Relaxed point defects in TaHf2N3O2 (Cmcm)

Each is one defect in a periodic cell, named by the atoms that it adds and removes. Nearby atoms may have rearranged, and its site needn't be the most stable one. Unless it was free, the lattice is the bulk crystal's, which may come from another functional.

One O vacancy (Hf20N30O19Ta10, charge +1, atomic moments summing to 0.5 μB), loosely relaxed in r2SCAN:
79
Lattice="0 0 -10.2725 0 10.3469 0 10.1368 5.1735 0" pbc="T T T"
Hf 2.018 3.644 -9.597
Hf 6.076 3.674 -9.601
Hf -0.001 8.767 -9.647
Hf 4.057 8.846 -9.599
Hf 8.116 8.818 -9.599
N -0.001 2.978 -9.452
N 4.047 3.11 -9.449
N 2.029 8.286 -9.449
N 6.09 8.284 -9.45
N 8.106 13.459 -9.45
O 2.004 5.629 -9.046
O 6.08 5.645 -9.047
O 4.063 10.818 -9.047
O 8.136 10.803 -9.047
N 2.027 2.554 -7.683
Ta 2.041 7.199 -7.705
Ta 6.082 7.204 -7.703
N 0 7.721 -7.706
N 4.055 7.721 -7.707
N 8.109 7.726 -7.684
Ta 4.078 12.377 -7.703
Ta 8.116 12.373 -7.706
N 6.082 12.895 -7.705
Ta 0.009 2.087 -7.607
O 0.003 0.481 -6.428
O 2.043 5.654 -6.358
O 6.083 5.652 -6.362
O 4.059 10.825 -6.362
O 8.099 10.828 -6.359
N 4.069 3.121 -5.959
N 2.022 8.293 -5.965
N 6.067 8.295 -5.959
N 8.114 13.467 -5.965
N 10.136 8.336 -5.95
Hf 2.067 3.691 -5.801
Hf 6.089 3.682 -5.81
Hf 4.045 8.855 -5.81
Hf 8.067 8.865 -5.799
Hf 10.135 14.02 -5.828
Hf 2.031 6.684 -4.465
Hf 6.071 6.673 -4.469
Hf 4.065 11.846 -4.469
Hf 8.106 11.857 -4.465
Hf 0.002 1.521 -4.44
N 2.032 2.067 -4.322
N 4.048 7.239 -4.31
N 8.103 7.241 -4.32
N 6.087 12.412 -4.31
N 10.136 12.43 -4.309
O 2.047 4.714 -3.906
O 6.087 4.706 -3.909
O 4.041 9.879 -3.91
O 8.082 9.889 -3.907
O 10.133 15.071 -3.906
N 0.001 2.618 -2.584
N 4.061 2.639 -2.574
Ta 2.068 3.155 -2.576
Ta 6.081 3.151 -2.569
N 2.016 7.806 -2.56
N 6.071 7.813 -2.573
Ta 4.029 8.325 -2.569
Ta 8.045 8.328 -2.577
N 8.119 12.982 -2.56
Ta 10.123 13.504 -2.584
O 2.014 4.694 -1.221
O 6.075 4.7 -1.226
O 4.05 9.873 -1.226
O 8.117 9.868 -1.222
O 10.134 15.068 -1.154
Hf 0.001 1.54 -0.785
N 2.038 2.055 -0.846
N -0.001 7.244 -0.803
N 4.052 7.229 -0.827
N 8.097 7.228 -0.847
N 6.082 12.403 -0.827
Hf 2.045 6.659 -0.672
Hf 6.077 6.668 -0.671
Hf 4.06 11.841 -0.67
Hf 8.092 11.832 -0.672

One N vacancy (Hf20N29O20Ta10, charge +3), loosely relaxed in r2SCAN:
79
Lattice="0 0 -10.2725 0 10.3469 0 10.1368 5.1735 0" pbc="T T T"
Hf 0.003 8.958 -9.75
Hf 2.036 3.667 -9.62
Hf 6.078 3.685 -9.628
Hf 8.101 8.838 -9.62
Hf 4.059 8.858 -9.63
N 0.002 3.126 -9.456
N 4.077 3.123 -9.437
N 6.062 8.295 -9.437
N 1.915 8.261 -9.282
N 8.227 13.434 -9.284
O 2.057 5.618 -9.059
O 6.124 5.639 -9.053
O 10.134 5.672 -9.052
O 4.018 10.813 -9.053
O 8.078 10.79 -9.06
Ta 0.004 2.043 -7.706
N 2.018 2.548 -7.705
Ta 2.346 7.102 -7.705
Ta 6.196 7.17 -7.706
N 4.135 7.641 -7.706
N 8.128 7.722 -7.705
Ta 3.95 12.344 -7.706
Ta 7.8 12.274 -7.705
N 6.01 12.818 -7.706
O 0 0.498 -6.356
O 2.056 5.617 -6.353
O 6.123 5.639 -6.359
O 4.019 10.813 -6.359
O 8.08 10.79 -6.35
N 1.914 8.262 -6.13
N 8.226 13.436 -6.128
N 0.003 3.128 -5.955
N 4.076 3.123 -5.974
N 6.062 8.296 -5.975
Hf 2.036 3.667 -5.789
Hf 6.077 3.685 -5.783
Hf 8.102 8.838 -5.791
Hf 4.06 8.858 -5.782
Hf 0.001 8.958 -5.66
Hf 0.002 1.568 -4.452
Hf 2.011 6.644 -4.468
Hf 6.066 6.679 -4.458
Hf 8.128 11.817 -4.469
Hf 4.075 11.853 -4.46
N 2.046 2.063 -4.306
N 8.092 7.238 -4.307
N 0.001 7.252 -4.312
N 4.018 7.253 -4.345
N 6.122 12.427 -4.343
O 2.03 4.707 -3.906
O 6.1 4.699 -3.917
O 4.034 9.873 -3.917
O 8.108 9.88 -3.906
O 10.134 15.075 -3.888
N 4.092 2.615 -2.57
N 0 2.657 -2.569
Ta 2.038 3.145 -2.569
Ta 6.098 3.146 -2.569
N 2.018 7.779 -2.57
N 6.047 7.792 -2.569
Ta 4.018 8.321 -2.57
Ta 8.077 8.321 -2.57
N 8.121 12.952 -2.569
Ta 10.127 13.458 -2.569
O 2.03 4.707 -1.234
O 6.1 4.699 -1.222
O 0.001 9.901 -1.249
O 4.034 9.873 -1.222
O 8.109 9.879 -1.233
N 2.046 2.064 -0.833
N 8.092 7.238 -0.831
N 0 7.252 -0.825
N 4.017 7.253 -0.794
N 6.122 12.427 -0.796
Hf 0.002 1.567 -0.687
Hf 2.011 6.644 -0.671
Hf 6.065 6.679 -0.681
Hf 8.129 11.817 -0.67
Hf 4.075 11.853 -0.68

One N vacancy (Hf20N29O20Ta10, charge -3), loosely relaxed in r2SCAN:
79
Lattice="0 0 -10.2725 0 10.3469 0 10.1368 5.1735 0" pbc="T T T"
Hf 1.989 3.631 -9.556
Hf 6.084 3.675 -9.583
Hf 0.004 8.845 -9.613
Hf 8.139 8.809 -9.567
Hf 4.062 8.856 -9.594
N 4.052 3.169 -9.472
N 2.027 8.293 -9.472
N 6.087 8.332 -9.483
N 8.121 13.464 -9.469
O 10.125 5.607 -9.07
O 6.095 5.659 -9.059
O 4.044 10.837 -9.06
O 2.038 5.66 -9.035
O 8.058 10.835 -9.05
Ta 10.135 7.31 -7.977
Ta 3.977 2.072 -7.732
N 2.05 2.482 -7.68
Ta 2.055 7.211 -7.718
Ta 6.159 7.237 -7.729
N 0 7.733 -7.706
N 8.08 7.687 -7.688
N 4.027 7.781 -7.703
Ta 8.119 12.384 -7.709
N 6.126 12.953 -7.704
O 6.085 5.649 -6.351
O 2.053 5.65 -6.364
O 8.101 10.822 -6.365
O 0.004 0.448 -6.329
O 4.069 10.824 -6.349
N 4.06 3.135 -5.945
N 2.024 8.282 -5.934
N 6.076 8.299 -5.938
N 10.133 8.306 -5.894
N 8.118 13.453 -5.933
Hf 1.976 3.661 -5.847
Hf 6.083 3.679 -5.83
Hf 8.152 8.833 -5.842
Hf 0.005 8.869 -5.826
Hf 4.055 8.858 -5.825
Hf 0.001 1.494 -4.55
Hf 2.03 6.67 -4.472
Hf 6.087 6.692 -4.482
Hf 8.107 11.843 -4.471
Hf 4.05 11.867 -4.49
N 2.027 2.047 -4.298
N 0 7.185 -4.302
N 4.055 7.232 -4.306
N 8.109 7.218 -4.298
N 6.079 12.404 -4.307
O 2.048 4.695 -3.913
O 6.082 4.708 -3.903
O 4.047 9.884 -3.899
O 8.072 9.869 -3.911
O 10.129 15.018 -3.889
N 4.059 2.648 -2.565
Ta 1.984 3.137 -2.568
Ta 6.064 3.146 -2.572
N 2.033 7.782 -2.565
N 6.075 7.812 -2.562
N 10.135 7.822 -2.568
Ta 4.049 8.317 -2.575
Ta 8.14 8.309 -2.57
N 8.106 12.959 -2.568
Ta 10.122 13.451 -2.584
O 1.948 4.694 -1.217
O 6.102 4.714 -1.234
O 0.015 9.821 -1.232
O 4.037 9.891 -1.232
O 8.192 9.869 -1.221
N 2.008 2.063 -0.815
N 4.055 7.229 -0.818
N 8.126 7.234 -0.818
N 6.077 12.406 -0.819
N 10.135 12.361 -0.829
Hf 0 1.451 -0.681
Hf 2.024 6.656 -0.664
Hf 6.09 6.696 -0.685
Hf 8.111 11.83 -0.659
Hf 4.043 11.875 -0.679

One N vacancy (Hf20N29O20Ta10, charge -1), loosely relaxed in r2SCAN:
79
Lattice="0 0 -10.2725 0 10.3469 0 10.1368 5.1735 0" pbc="T T T"
Hf 2.021 3.669 -9.604
Hf 6.091 3.676 -9.598
Hf 8.118 8.846 -9.606
Hf 4.045 8.853 -9.61
Hf 10.128 14.016 -9.572
N 0.002 3.107 -9.462
N 4.049 3.13 -9.451
N 2.007 8.277 -9.411
N 6.085 8.312 -9.445
N 8.119 13.452 -9.429
O 6.107 5.649 -9.051
O 4.038 10.826 -9.053
O 8.148 10.811 -9.054
O 0.008 0.472 -9.047
O 1.99 5.633 -9.049
Ta 0.006 2.023 -7.707
Ta 4.042 2.067 -7.709
N 2.008 2.545 -7.701
Ta 2.149 7.184 -7.704
Ta 6.103 7.239 -7.699
N 4.073 7.668 -7.713
N 8.132 7.72 -7.711
Ta 8.003 12.364 -7.705
N 6.075 12.832 -7.699
O 0.002 0.47 -6.365
O 1.999 5.635 -6.359
O 6.101 5.654 -6.359
O 4.036 10.822 -6.364
O 8.152 10.805 -6.363
N 4.054 3.14 -5.968
N 2.016 8.275 -5.986
N 6.088 8.304 -5.957
N 8.129 13.451 -5.998
N 0 3.105 -5.949
Hf 2.017 3.67 -5.803
Hf 6.092 3.674 -5.802
Hf 0.01 8.842 -5.837
Hf 8.114 8.844 -5.806
Hf 4.045 8.855 -5.811
Hf 0.003 1.502 -4.462
Hf 2.019 6.682 -4.465
Hf 6.076 6.685 -4.471
Hf 8.125 11.848 -4.469
Hf 4.065 11.853 -4.474
N 2.03 2.055 -4.318
N 0 7.243 -4.341
N 4.051 7.235 -4.32
N 8.111 7.227 -4.308
N 6.088 12.407 -4.34
O 2.016 4.706 -3.908
O 6.096 4.702 -3.916
O 0.01 9.861 -3.934
O 4.046 9.873 -3.916
O 8.102 9.875 -3.91
N 0.002 2.612 -2.57
N 4.055 2.623 -2.58
Ta 2.038 3.138 -2.566
Ta 6.09 3.138 -2.566
N 2.02 7.789 -2.561
N 6.083 7.8 -2.559
Ta 4.027 8.303 -2.573
Ta 8.087 8.309 -2.57
N 8.111 12.959 -2.575
Ta 10.125 13.484 -2.572
O 2.027 4.704 -1.23
O 6.089 4.701 -1.225
O 4.037 9.875 -1.224
O 8.115 9.878 -1.233
O 10.121 15.034 -1.203
N 2.03 2.058 -0.822
N 0.002 7.244 -0.796
N 4.05 7.233 -0.808
N 8.11 7.23 -0.822
N 6.087 12.412 -0.808
Hf 0.005 1.501 -0.681
Hf 2.012 6.677 -0.668
Hf 6.079 6.681 -0.663
Hf 4.067 11.855 -0.669
Hf 8.12 11.853 -0.675

One N vacancy (Hf20N29O20Ta10, charge -2, atomic moments summing to 0.6 μB), loosely relaxed in r2SCAN:
79
Lattice="0 0 -10.2725 0 10.3469 0 10.1368 5.1735 0" pbc="T T T"
Hf 2.022 3.628 -9.576
Hf 6.09 3.673 -9.59
Hf 0.002 8.847 -9.606
Hf 8.092 8.811 -9.578
Hf 4.051 8.852 -9.597
N 4.049 3.167 -9.468
N 2.022 8.288 -9.464
N 6.079 8.334 -9.484
N 8.119 13.462 -9.46
O 10.113 5.633 -9.063
O 6.101 5.652 -9.056
O 4.038 10.826 -9.057
O 2.007 5.64 -9.041
O 8.118 10.817 -9.047
Ta 10.135 7.308 -7.926
Ta 3.997 2.054 -7.716
N 2.058 2.532 -7.703
Ta 2.052 7.206 -7.71
Ta 6.146 7.227 -7.722
N 0.002 7.735 -7.705
N 8.085 7.718 -7.702
N 4.036 7.756 -7.709
Ta 8.118 12.38 -7.706
N 6.112 12.933 -7.708
O 2.049 5.644 -6.365
O 6.091 5.647 -6.357
O 10.135 5.65 -6.36
O 4.055 10.821 -6.36
O 8.104 10.815 -6.365
N -0.001 3.124 -5.93
N 4.06 3.125 -5.935
N 2.021 8.282 -5.943
N 6.077 8.293 -5.931
N 8.118 13.454 -5.945
Hf 1.995 3.661 -5.832
Hf 6.08 3.675 -5.83
Hf 4.057 8.848 -5.828
Hf 8.135 8.828 -5.827
Hf 0.003 8.878 -5.831
Hf 0.001 1.504 -4.541
Hf 2.03 6.67 -4.471
Hf 6.085 6.685 -4.476
Hf 8.109 11.843 -4.472
Hf 4.054 11.86 -4.478
N 2.027 2.047 -4.299
N 0 7.21 -4.309
N 4.053 7.228 -4.306
N 8.11 7.219 -4.297
N 6.084 12.4 -4.309
O 2.037 4.695 -3.912
O 6.081 4.701 -3.907
O 4.048 9.877 -3.907
O 8.09 9.868 -3.908
O 10.131 15.037 -3.899
N 4.061 2.634 -2.563
Ta 1.989 3.135 -2.571
Ta 6.066 3.144 -2.575
N 2.027 7.786 -2.567
N 6.076 7.804 -2.559
N 10.135 7.815 -2.56
Ta 4.047 8.315 -2.576
Ta 8.128 8.309 -2.571
N 8.109 12.961 -2.568
Ta 10.125 13.473 -2.589
O 1.971 4.692 -1.216
O 6.098 4.71 -1.234
O 0.016 9.857 -1.225
O 4.039 9.885 -1.233
O 8.161 9.87 -1.218
N 2.017 2.064 -0.809
N 4.051 7.223 -0.82
N 8.124 7.24 -0.803
N 6.082 12.404 -0.815
N 10.135 12.39 -0.829
Hf 0.004 1.475 -0.675
Hf 2.021 6.66 -0.665
Hf 6.082 6.685 -0.683
Hf 8.116 11.837 -0.666
Hf 4.055 11.86 -0.679

One Hf vacancy (Hf19N30O20Ta10, charge -4), loosely relaxed in r2SCAN:
79
Lattice="0 0 -10.2725 0 10.3469 0 10.1368 5.1735 0" pbc="T T T"
Hf 2.007 3.649 -9.624
Hf 6.09 3.657 -9.582
Hf 4.045 8.832 -9.584
Hf 8.126 8.823 -9.623
Hf 0 8.858 -9.612
N 0.001 3.112 -9.469
N 4.058 3.11 -9.45
N 2.021 8.291 -9.431
N 6.078 8.284 -9.448
N 8.117 13.464 -9.43
O 0.004 0.478 -9.163
O 2.016 5.63 -9.021
O 6.056 5.636 -9.042
O 4.084 10.811 -9.042
O 8.129 10.804 -9.021
N 2.059 2.495 -7.714
Ta 2.004 7.203 -7.679
Ta 6.113 7.211 -7.69
N 0.002 7.683 -7.694
N 4.035 7.744 -7.697
N 8.079 7.67 -7.716
Ta 4.046 12.386 -7.69
Ta 8.159 12.377 -7.678
N 6.1 12.915 -7.696
Ta 0.013 2.036 -7.632
O 0.001 0.403 -6.617
O 6.065 5.647 -6.359
O 4.074 10.821 -6.358
O 2.092 5.649 -6.35
O 8.052 10.822 -6.35
N 0 3.333 -6.178
N 4.067 3.13 -5.973
N 6.07 8.301 -5.973
N 2.008 8.316 -5.948
N 8.13 13.491 -5.95
Hf 1.979 3.618 -5.76
Hf 6.088 3.673 -5.808
Hf 4.046 8.847 -5.808
Hf 8.156 8.791 -5.761
Hf 10.136 14.175 -5.725
Hf 2.02 6.671 -4.477
Hf 8.118 11.844 -4.476
Hf 6.102 6.699 -4.444
Hf 4.034 11.874 -4.44
N 2.086 2.119 -4.295
N 0 7.136 -4.315
N 4.046 7.246 -4.326
N 8.05 7.291 -4.297
N 6.091 12.418 -4.328
O 2.012 4.72 -3.902
O 6.083 4.706 -3.899
O 4.049 9.88 -3.899
O 8.113 9.893 -3.902
O 10.133 14.926 -3.87
Ta 1.917 3.114 -2.634
Ta 6.069 3.133 -2.565
N 2.024 7.748 -2.561
Ta 4.055 8.307 -2.565
Ta 8.197 8.287 -2.636
N 8.11 12.918 -2.562
Ta 10.131 13.471 -2.629
N 4.122 2.602 -2.544
N 6.016 7.775 -2.545
N 10.132 8.047 -2.414
O 2.093 4.703 -1.195
O 6.084 4.7 -1.22
O 4.051 9.874 -1.221
O 8.036 9.877 -1.194
O 10.132 15.014 -1.237
N 2.038 2.027 -0.844
N 0.001 7.202 -0.782
N 4.036 7.235 -0.793
N 8.095 7.202 -0.84
N 6.102 12.407 -0.793
Hf -0.001 1.489 -0.711
Hf 2.011 6.657 -0.663
Hf 6.078 6.682 -0.682
Hf 8.129 11.83 -0.662
Hf 4.062 11.858 -0.683

One Hf vacancy (Hf19N30O20Ta10, charge -3, atomic moments summing to 0.7 μB), loosely relaxed in r2SCAN:
79
Lattice="0 0 -10.2725 0 10.3469 0 10.1368 5.1735 0" pbc="T T T"
Hf 2.008 3.659 -9.617
Hf 6.083 3.659 -9.58
Hf 4.05 8.833 -9.583
Hf 8.126 8.832 -9.617
Hf 10.135 14.023 -9.61
N 0.001 3.105 -9.472
N 4.052 3.108 -9.451
N 2.024 8.294 -9.433
N 6.084 8.283 -9.448
N 8.112 13.465 -9.433
O 0.003 0.478 -9.16
O 2.019 5.635 -9.022
O 6.066 5.637 -9.042
O 4.077 10.812 -9.043
O 8.124 10.808 -9.023
N 2.053 2.502 -7.711
Ta 2.006 7.209 -7.683
Ta 6.118 7.206 -7.692
N 0.001 7.682 -7.695
N 4.043 7.745 -7.695
N 8.087 7.678 -7.712
Ta 4.042 12.379 -7.693
Ta 8.16 12.38 -7.682
N 6.09 12.917 -7.694
Ta 0.014 2.016 -7.638
O 0.004 0.396 -6.623
O 6.069 5.643 -6.358
O 2.08 5.652 -6.353
O 4.068 10.817 -6.357
O 8.067 10.823 -6.353
N 0.002 3.292 -6.132
N 4.056 3.114 -5.954
N 6.08 8.287 -5.959
N 2.011 8.314 -5.947
N 8.126 13.488 -5.948
Hf 1.981 3.641 -5.776
Hf 6.086 3.669 -5.813
Hf 4.049 8.843 -5.812
Hf 8.155 8.807 -5.773
Hf 10.136 14.167 -5.729
Hf 2.023 6.675 -4.477
Hf 8.118 11.847 -4.476
Hf 6.091 6.689 -4.444
Hf 4.056 11.861 -4.442
N 2.055 2.121 -4.283
N 0.001 7.14 -4.311
N 4.054 7.236 -4.324
N 8.077 7.292 -4.287
N 6.084 12.406 -4.326
O 2.03 4.72 -3.906
O 6.082 4.701 -3.902
O 4.05 9.876 -3.9
O 8.093 9.893 -3.906
O 10.134 14.929 -3.874
N 4.106 2.599 -2.561
Ta 1.94 3.137 -2.614
Ta 6.075 3.135 -2.561
N 2.029 7.758 -2.563
N 6.028 7.775 -2.556
Ta 4.049 8.308 -2.561
Ta 8.164 8.307 -2.623
N 8.105 12.93 -2.564
Ta 10.132 13.477 -2.629
N 10.132 8.036 -2.462
O 2.075 4.708 -1.195
O 6.082 4.7 -1.222
O 4.051 9.874 -1.222
O 8.056 9.881 -1.197
O 10.132 15.016 -1.233
N 2.03 2.034 -0.848
N 0.001 7.205 -0.787
N 4.044 7.236 -0.798
N 8.104 7.211 -0.845
N 6.092 12.408 -0.8
Hf 10.135 6.647 -0.698
Hf 2.013 6.666 -0.66
Hf 6.083 6.679 -0.679
Hf 8.127 11.84 -0.661
Hf 4.056 11.854 -0.681

One Ta vacancy (Hf20N30O20Ta9, charge -5), loosely relaxed in r2SCAN:
79
Lattice="0 0 -10.2725 0 10.3469 0 10.1368 5.1735 0" pbc="T T T"
N 0.001 3.276 -9.688
Hf 6.093 3.675 -9.6
Hf 4.042 8.849 -9.603
Hf -0.001 8.872 -9.621
N 4.102 3.108 -9.51
Hf 1.957 3.649 -9.549
N 2.02 8.274 -9.469
N 6.034 8.283 -9.506
Hf 8.178 8.82 -9.546
N 8.118 13.446 -9.47
O 0.005 0.389 -9.168
O 6.09 5.647 -9.05
O 2.054 5.653 -9.037
O 4.048 10.821 -9.049
O 8.088 10.826 -9.037
Ta 4.02 2.076 -7.703
N 2.218 2.721 -7.703
Ta 2.026 7.221 -7.704
Ta 6.129 7.253 -7.703
N 0.002 7.704 -7.703
N 4.02 7.789 -7.704
N 7.93 7.89 -7.704
Ta 8.126 12.394 -7.703
N 6.122 12.968 -7.703
O 6.09 5.648 -6.357
O 2.053 5.653 -6.369
O 4.048 10.821 -6.357
O 8.09 10.825 -6.37
O 10.135 5.563 -6.239
N 4.102 3.109 -5.897
Hf 1.957 3.649 -5.858
N 2.019 8.275 -5.938
N 6.034 8.284 -5.901
Hf 8.178 8.82 -5.861
N 8.118 13.446 -5.937
Hf 6.093 3.675 -5.806
Hf 4.042 8.849 -5.804
Hf -0.001 8.872 -5.785
N 0.001 3.275 -5.72
Hf 0.001 1.523 -4.622
Hf 2.021 6.641 -4.462
Hf 6.083 6.694 -4.471
Hf 8.119 11.813 -4.463
Hf 4.057 11.87 -4.469
N 2.041 2.021 -4.292
N 0 7.156 -4.299
N 4.035 7.214 -4.302
N 8.094 7.195 -4.295
N 6.102 12.387 -4.3
O 2.095 4.693 -3.893
O 6.086 4.698 -3.902
O 0.002 9.823 -3.857
O 4.048 9.871 -3.903
O 8.036 9.864 -3.895
N 4.084 2.615 -2.567
Ta 1.96 3.118 -2.568
Ta 6.071 3.123 -2.567
N 2.025 7.771 -2.567
N 6.053 7.787 -2.567
N 10.134 7.875 -2.568
Ta 4.047 8.297 -2.567
Ta 8.151 8.291 -2.567
N 8.113 12.943 -2.567
Ta 10.127 13.467 -2.567
O 10.131 14.997 -1.276
O 2.095 4.693 -1.24
O 6.085 4.698 -1.232
O 4.048 9.871 -1.232
O 8.035 9.864 -1.239
N 2.041 2.021 -0.842
N 0.001 7.156 -0.835
N 4.035 7.215 -0.833
N 8.094 7.196 -0.84
N 6.102 12.388 -0.834
Hf 2.021 6.64 -0.672
Hf 6.083 6.694 -0.664
Hf 8.119 11.813 -0.672
Hf 4.058 11.87 -0.665
Hf 0.001 1.525 -0.512

One Ta vacancy (Hf20N30O20Ta9, charge -4, atomic moments summing to 0.7 μB), loosely relaxed in r2SCAN:
79
Lattice="0 0 -10.2725 0 10.3469 0 10.1368 5.1735 0" pbc="T T T"
N 0.001 3.269 -9.672
Hf 1.987 3.659 -9.553
Hf 6.093 3.675 -9.601
Hf 4.04 8.849 -9.602
Hf 10.135 14.045 -9.617
N 4.096 3.106 -9.495
N 2.021 8.278 -9.462
N 6.039 8.281 -9.494
Hf 8.149 8.828 -9.547
N 8.114 13.449 -9.462
O 0.01 0.397 -9.17
O 6.093 5.649 -9.045
O 2.057 5.654 -9.039
O 4.047 10.824 -9.045
O 8.087 10.825 -9.038
Ta 4.027 2.073 -7.702
N 2.169 2.729 -7.703
Ta 2.026 7.218 -7.704
Ta 6.125 7.248 -7.704
N 0.001 7.696 -7.704
N 4.034 7.772 -7.704
N 7.973 7.895 -7.703
Ta 8.127 12.39 -7.703
N 6.102 12.947 -7.703
O 2.054 5.654 -6.368
O 6.095 5.65 -6.361
O 4.048 10.824 -6.363
O 8.084 10.826 -6.369
O 0.006 0.397 -6.237
N 4.098 3.108 -5.911
Hf 1.987 3.658 -5.858
N 2.022 8.278 -5.945
N 6.039 8.281 -5.914
Hf 8.147 8.829 -5.855
N 8.115 13.45 -5.945
Hf 6.094 3.675 -5.806
Hf 4.041 8.849 -5.804
Hf -0.001 8.872 -5.789
N 0.001 3.27 -5.736
Hf 0.001 1.487 -4.599
Hf 2.024 6.646 -4.461
Hf 6.085 6.688 -4.465
Hf 8.116 11.82 -4.461
Hf 4.056 11.865 -4.466
N 2.036 2.024 -4.295
N 0.001 7.162 -4.305
N 4.04 7.221 -4.306
N 8.1 7.198 -4.297
N 6.098 12.393 -4.306
O 2.081 4.694 -3.897
O 6.083 4.699 -3.904
O 4.05 9.873 -3.905
O 8.053 9.867 -3.899
O 10.133 14.996 -3.856
N 4.082 2.615 -2.567
Ta 1.962 3.12 -2.569
Ta 6.068 3.126 -2.567
N 2.026 7.771 -2.567
N 6.057 7.788 -2.567
N 10.135 7.878 -2.568
Ta 4.049 8.3 -2.567
Ta 8.148 8.293 -2.566
N 8.11 12.941 -2.567
Ta 10.127 13.459 -2.567
O 10.13 14.996 -1.278
O 2.079 4.695 -1.236
O 6.082 4.699 -1.23
O 4.05 9.873 -1.23
O 8.052 9.865 -1.236
N 2.036 2.025 -0.84
N 0 7.162 -0.83
N 4.039 7.221 -0.828
N 8.1 7.198 -0.838
N 6.097 12.393 -0.829
Hf 2.023 6.647 -0.674
Hf 6.084 6.689 -0.668
Hf 8.115 11.819 -0.673
Hf 4.055 11.864 -0.67
Hf 0.003 1.487 -0.536

One interstitial N atom (Hf20N31O20Ta10, charge +3), loosely relaxed in r2SCAN:
81
Lattice="0 0 -10.2725 0 10.3469 0 10.1368 5.1735 0" pbc="T T T"
Hf 10.136 14.139 -9.745
Hf 2.045 3.703 -9.634
Hf 6.055 3.745 -9.639
Hf 4.08 8.914 -9.638
Hf 8.092 8.878 -9.631
N 0.002 3.159 -9.457
N 4.063 3.152 -9.452
N 6.075 8.327 -9.452
N 1.952 8.297 -9.296
N 8.184 13.472 -9.296
O 2.232 5.65 -9.075
O 10.134 5.694 -9.052
O 7.904 10.827 -9.077
O 4.021 10.861 -9.05
O 6.121 5.689 -9.05
Ta 3.937 2.041 -7.704
Ta 0.004 2.075 -7.704
N 2.01 2.597 -7.704
N 0.006 5.623 -7.705
N 0.001 6.754 -7.707
Ta 2.428 7.157 -7.704
Ta 6.206 7.216 -7.704
N 4.186 7.751 -7.704
N 8.131 7.779 -7.704
Ta 7.718 12.332 -7.704
N 5.957 12.931 -7.704
O -0.001 0.52 -6.358
O 6.12 5.688 -6.359
O 4.022 10.861 -6.359
O 2.23 5.65 -6.334
O 7.907 10.827 -6.331
N 1.952 8.297 -6.114
N 8.185 13.472 -6.112
N 0.002 3.159 -5.951
N 4.063 3.152 -5.957
N 6.075 8.328 -5.957
Hf 2.045 3.703 -5.775
Hf 6.055 3.744 -5.768
Hf 4.08 8.914 -5.77
Hf 8.092 8.878 -5.777
Hf 10.136 14.14 -5.663
Hf 0.001 1.584 -4.455
Hf 2.036 6.689 -4.463
Hf 6.075 6.727 -4.452
Hf 4.065 11.899 -4.453
Hf 8.102 11.863 -4.464
N 2.037 2.097 -4.301
N 0.001 7.267 -4.326
N 4.034 7.3 -4.33
N 8.101 7.273 -4.302
N 6.104 12.475 -4.329
O 2.002 4.746 -3.902
O 6.087 4.75 -3.91
O 4.041 9.921 -3.911
O 8.136 9.92 -3.901
O 10.132 15.088 -3.897
N 0 2.678 -2.568
N 4.08 2.672 -2.568
Ta 2.017 3.183 -2.568
Ta 6.078 3.192 -2.568
N 2.019 7.812 -2.568
N 6.058 7.85 -2.568
Ta 4.032 8.365 -2.568
Ta 8.094 8.36 -2.568
N 8.119 12.986 -2.568
Ta 10.124 13.478 -2.568
O 2.002 4.746 -1.236
O 6.087 4.75 -1.226
O -0.001 9.914 -1.238
O 4.044 9.921 -1.225
O 8.137 9.92 -1.234
N 2.036 2.097 -0.835
N 0 7.267 -0.81
N 4.033 7.3 -0.806
N 8.101 7.274 -0.833
N 6.103 12.475 -0.807
Hf 0 1.584 -0.681
Hf 2.037 6.688 -0.674
Hf 6.075 6.727 -0.685
Hf 4.065 11.899 -0.683
Hf 8.102 11.863 -0.672

One interstitial N atom (Hf20N31O20Ta10, charge -3), relaxed in r2SCAN:
81
Lattice="0 0 -10.2725 0 10.3469 0 10.1368 5.1735 0" pbc="T T T"
Hf 4.055 8.949 -9.68
Hf 2 3.692 -9.607
Hf 6.113 3.686 -9.612
Hf 0.05 8.788 -9.57
Hf 8.059 8.782 -9.567
N 4.058 3.175 -9.499
N 2.083 8.217 -9.479
N 6.024 8.21 -9.475
N 10.125 8.257 -9.496
N 8.128 13.429 -9.489
O 1.768 5.634 -9.153
O 6.332 5.628 -9.151
O 0.034 0.44 -9.066
O 8.083 10.783 -9.066
O 4.059 10.918 -9.096
Ta 4.069 2.114 -7.723
N 2.04 2.615 -7.725
N 4.043 5.946 -7.742
Ta 2.446 7.047 -7.726
Ta 5.641 7.028 -7.726
Ta 10.092 7.19 -7.725
N 8.186 7.741 -7.725
N 4.05 8.403 -7.725
Ta 8.179 12.359 -7.725
N 6.078 12.948 -7.725
N 10.085 12.906 -7.725
O 0.034 0.44 -6.384
O 8.085 10.783 -6.385
O 4.059 10.918 -6.356
O 1.781 5.632 -6.299
O 6.316 5.625 -6.3
N 4.058 3.174 -5.951
N 2.083 8.218 -5.971
N 6.024 8.211 -5.976
N 10.125 8.258 -5.955
N 8.128 13.429 -5.962
Hf 0.052 8.788 -5.881
Hf 8.059 8.782 -5.884
Hf 2 3.69 -5.841
Hf 6.114 3.683 -5.837
Hf 4.056 8.949 -5.771
Hf 2.024 6.672 -4.486
Hf 6.09 6.671 -4.487
Hf 10.136 6.664 -4.493
Hf 8.119 11.831 -4.493
Hf 4.057 11.907 -4.479
N 2.021 2.054 -4.331
N -0.001 7.22 -4.321
N 4.054 7.224 -4.276
N 8.111 7.218 -4.321
N 6.094 12.398 -4.331
O 2.045 4.694 -3.907
O 6.074 4.692 -3.906
O 0 9.864 -3.937
O 4.053 9.942 -3.892
O 8.106 9.863 -3.937
N 0.004 2.614 -2.589
N 4.059 2.661 -2.589
Ta 2.002 3.141 -2.589
Ta 6.089 3.138 -2.589
N 6.099 7.849 -2.59
N 2.01 7.851 -2.589
Ta 4.041 8.322 -2.587
Ta 8.085 8.321 -2.589
N 8.111 12.956 -2.589
Ta 10.135 13.495 -2.589
O 2.046 4.695 -1.27
O 6.065 4.692 -1.269
O 4.052 9.943 -1.288
O 0.001 9.863 -1.24
O 8.105 9.863 -1.242
N 4.054 7.225 -0.902
N 8.111 7.218 -0.858
N 10.136 12.395 -0.857
N 2.022 2.056 -0.847
N 6.094 12.4 -0.846
Hf 0 1.49 -0.686
Hf 2.022 6.672 -0.693
Hf 6.09 6.671 -0.693
Hf 8.117 11.832 -0.685
Hf 4.057 11.909 -0.696
